Relaxed crystal structures

Te2S (Pmc21), relaxed in r2SCAN+rVV10:
{"group": "Pmc2_1", "cell": {"a": 4.041, "b": 5.099, "c": 8.721}, "sites": [["Te", "2a", 0, 0.0391, 0], ["Te", "2b", 0.5, 0.3236, 0.381], ["S", "2a", 0, 0.3384, 0.7783]]}

Te2S (P3m1), relaxed in r2SCAN+rVV10:
{"group": "P3m1", "cell": {"a": 4.004, "c": 6.171}, "sites": [["Te", "1a", 0, 0, 0], ["S", "1b", "1/3", "2/3", 0.2359], ["Te", "1c", "2/3", "1/3", 0.6935]]}

Te2S (C2/m), relaxed in r2SCAN+rVV10:
{"group": "C2/m", "cell": {"a": 10.484, "b": 8.002, "c": 5.885, "beta": 129.55}, "sites": [["Te", "4g", 0, 0.2465, 0], ["Te", "4i", 0.7542, 0, 0.2086], ["S", "4i", 0.7575, 0, 0.8025]]}

Te2S (Pm), relaxed in r2SCAN+rVV10:
{"group": "Pm", "cell": {"a": 5.23, "b": 4.01, "c": 5.999, "beta": 132.24}, "sites": [["Te", "1b", 0, 0.5, 0], ["Te", "1a", 0.5317, 0, 0.2152], ["S", "1a", 0.509, 0, 0.8005]]}

Te2S (Fdd2), relaxed in r2SCAN+rVV10:
{"group": "Fdd2", "cell": {"a": 10.892, "b": 5.103, "c": 14.975}, "sites": [["S", "8a", 0, 0, 0], ["Te", "16b", 0.0889, 0.317, 0.8953]]}

Te2S (P31), relaxed in r2SCAN+rVV10:
{"group": "P3_1", "cell": {"a": 7.738, "c": 5.487}, "sites": [["S", "3a", 0.2636, 0.8864, 0.3333], ["Te", "3a", 0.5044, 0.0972, 0.663], ["Te", "3a", 0.2406, 0.1022, 0.025]]}

Te2S (P21), relaxed in r2SCAN+rVV10:
{"group": "P2_1", "cell": {"a": 7.903, "b": 8.569, "c": 5.429, "beta": 87.11}, "sites": [["S", "2a", 0.0833, 0.947, 0.3145], ["Te", "2a", 0.9985, 0.1431, 0.0129], ["Te", "2a", 0.853, 0.952, 0.6494], ["S", "2a", 0.5859, 0.1973, 0.3172], ["Te", "2a", 0.4915, 0.3766, -0.0019], ["Te", "2a", 0.3536, 0.1702, 0.6501]]}

Te2S (C2), relaxed in r2SCAN+rVV10:
{"group": "C2", "cell": {"a": 7.751, "b": 4.363, "c": 10.835, "beta": 89.51}, "sites": [["Te", "2a", 0, 0.2442, 0], ["S", "4c", 0.0935, 0.8815, 0.1581], ["Te", "4c", 0.8622, 0.8461, 0.3175], ["Te", "2b", 0, 0.241, 0.5]]}

Te2S (P21), relaxed in r2SCAN+rVV10:
{"group": "P2_1", "cell": {"a": 88.307, "b": 4.402, "c": 5.935, "beta": 89.82}, "sites": [["Te", "2a", 0.0221, 0.2514, 0.0018], ["Te", "2a", 0.0338, 0.8491, 0.3359], ["Te", "2a", 0.0104, 0.8491, 0.6677], ["Te", "2a", 0.0663, 0.7514, 0.0055], ["Te", "2a", 0.078, 0.3491, 0.3396], ["Te", "2a", 0.0546, 0.3491, 0.6714], ["Te", "2a", 0.1105, 0.2514, 0.0092], ["Te", "2a", 0.1222, 0.8491, 0.3433], ["Te", "2a", 0.0988, 0.8491, 0.6751], ["Te", "2a", 0.1547, 0.7513, 0.0129], ["Te", "2a", 0.1664, 0.3491, 0.347], ["Te", "2a", 0.143, 0.3491, 0.6788], ["Te", "2a", 0.1989, 0.2514, 0.0165], ["Te", "2a", 0.2106, 0.8491, 0.3507], ["Te", "2a", 0.1872, 0.8491, 0.6824], ["Te", "2a", 0.2431, 0.7515, 0.0206], ["Te", "2a", 0.2547, 0.3495, 0.3547], ["Te", "2a", 0.2314, 0.349, 0.6863], ["Te", "2a", 0.2875, 0.2533, 0.0232], ["Te", "2a", 0.299, 0.8501, 0.3575], ["Te", "2a", 0.2758, 0.8499, 0.6885], ["Te", "2a", 0.3317, 0.764, 0.0323], ["Te", "2a", 0.3427, 0.3666, 0.3663], ["Te", "2a", 0.3201, 0.3553, 0.6986], ["S", "2a", 0.3726, 0.888, 0.6667], ["S", "2a", 0.3666, 0.2188, 0.8979], ["S", "2a", 0.383, 0.5536, 0.8534], ["S", "2a", 0.4021, 1.0797, 0.2244], ["S", "2a", 0.4142, 0.4152, 0.386], ["S", "2a", 0.4176, 0.7459, 0.1417], ["S", "2a", 0.4403, 0.9154, 0.6362], ["S", "2a", 0.4424, 0.2467, 0.8831], ["S", "2a", 0.4553, 0.5783, 0.7275], ["S", "2a", 0.4733, 0.8801, 0.2413], ["S", "2a", 0.4871, 0.212, 0.3765], ["S", "2a", 0.4876, 0.5436, 0.1273]]}

Te2S (Cm), relaxed in r2SCAN+rVV10:
{"group": "Cm", "cell": {"a": 7.993, "b": 4.044, "c": 5.44, "beta": 89.09}, "sites": [["Te", "2a", 0, 0, 0], ["S", "2a", 0.1037, 0.5, 0.3342], ["Te", "2a", 0.8817, 0.5, 0.6466]]}
